Relaxed crystal structures

RhSeF (C2/m), relaxed in r2SCAN+rVV10:
{"group": "C2/m", "cell": {"a": 11.767, "b": 3.403, "c": 6.071, "beta": 124.5}, "sites": [["Rh", "4i", 0.2513, 0, 0.2438], ["Se", "4i", 0.1229, 0, 0.4379], ["F", "4i", 0.3565, 0, 0.0433]]}

LaSeF (P4/nmm), relaxed in r2SCAN+rVV10:
{"group": "P4/nmm", "origin": 2, "cell": {"a": 4.143, "c": 7.121}, "sites": [["La", "2c", 0.25, 0.25, 0.218], ["Se", "2c", 0.25, 0.25, 0.6516], ["F", "2a", 0.75, 0.25, 0]]}

ThNF (R-3m), relaxed in r2SCAN+rVV10:
{"group": "R-3m", "cell": {"a": 3.94, "c": 21.756}, "sites": [["Th", "6c", 0, 0, 0.0993], ["N", "6c", 0, 0, 0.2063], ["F", "6c", 0, 0, 0.3773]]}

ZrNF (R-3m), relaxed in r2SCAN+rVV10:
{"group": "R-3m", "cell": {"a": 3.548, "c": 21.419}, "sites": [["Zr", "6c", 0, 0, 0.1057], ["N", "6c", 0, 0, 0.2058], ["F", "6c", 0, 0, 0.3815]]}

ThNF (R-3m), relaxed in r2SCAN+rVV10:
{"group": "R-3m", "cell": {"a": 3.976, "c": 62.352}, "sites": [["Th", "6c", 0, 0, 0.6903], ["Th", "6c", 0, 0, 0.0851], ["Th", "6c", 0, 0, 0.4654], ["N", "6c", 0, 0, 0.3478], ["N", "6c", 0, 0, 0.4277], ["N", "6c", 0, 0, 0.1226], ["F", "6c", 0, 0, 0.0431], ["F", "6c", 0, 0, 0.7323], ["F", "6c", 0, 0, 0.8177]]}
